Relaxed crystal structures

Cs2Cu3ZrF12 (R-3m), relaxed in r2SCAN:
{"group": "R-3m", "cell": {"a": 7.137, "c": 20.578}, "sites": [["Cs", "6c", 0, 0, 0.104], ["Cu", "9e", 0.5, 0, 0], ["Zr", "3b", 0, 0, 0.5], ["F", "18h", 0.2035, 0.7965, 0.9867], ["F", "18h", 0.469, 0.531, 0.1123]]}

Cs3Zr2F11 (I4/mmm), relaxed in r2SCAN:
{"group": "I4/mmm", "cell": {"a": 6.393, "c": 17.48}, "sites": [["Cs", "4d", 0, 0.5, 0.25], ["Cs", "2b", 0, 0, 0.5], ["Zr", "4e", 0, 0, 0.1195], ["F", "2a", 0, 0, 0], ["F", "4e", 0, 0, 0.2335], ["F", "16m", 0.2214, 0.2214, 0.1197]]}

KLiZrF6 (Immm), relaxed in r2SCAN:
{"group": "Immm", "cell": {"a": 5.552, "b": 5.668, "c": 16.537}, "sites": [["K", "4i", 0, 0, 0.2495], ["Li", "4j", 0.5, 0, 0.358], ["Zr", "4j", 0.5, 0, 0.108], ["F", "4e", 0.2903, 0, 0], ["F", "4j", 0.5, 0, 0.2366], ["F", "16o", 0.2455, 0.2448, 0.3666]]}

RbLiZrF6 (Immm), relaxed in r2SCAN:
{"group": "Immm", "cell": {"a": 5.557, "b": 5.669, "c": 17.323}, "sites": [["Rb", "4i", 0, 0, 0.2497], ["Li", "4j", 0.5, 0, 0.3764], ["Zr", "4j", 0.5, 0, 0.1034], ["F", "4e", 0.2907, 0, 0], ["F", "4j", 0.5, 0, 0.2247], ["F", "16o", 0.2469, 0.2428, 0.374]]}

RbNaZrF6 (Immm), relaxed in r2SCAN:
{"group": "Immm", "cell": {"a": 5.971, "b": 6.035, "c": 16.745}, "sites": [["Rb", "4i", 0, 0, 0.2488], ["Na", "4j", 0.5, 0, 0.3715], ["Zr", "4j", 0.5, 0, 0.1075], ["F", "4e", 0.3049, 0, 0], ["F", "4j", 0.5, 0, 0.233], ["F", "16o", 0.2288, 0.2585, 0.3696]]}

Ag2Zn3ZrF12 (P4/mmm), relaxed in r2SCAN:
{"group": "P4/mmm", "cell": {"a": 4.038, "c": 16.216}, "sites": [["Zr", "1a", 0, 0, 0], ["Zn", "2g", 0, 0, 0.2584], ["Zn", "1b", 0, 0, 0.5], ["Ag", "2h", 0.5, 0.5, 0.3742], ["F", "2f", 0, 0.5, 0], ["F", "2g", 0, 0, 0.1185], ["F", "4i", 0, 0.5, 0.2542], ["F", "2g", 0, 0, 0.3784], ["F", "2e", 0, 0.5, 0.5]]}
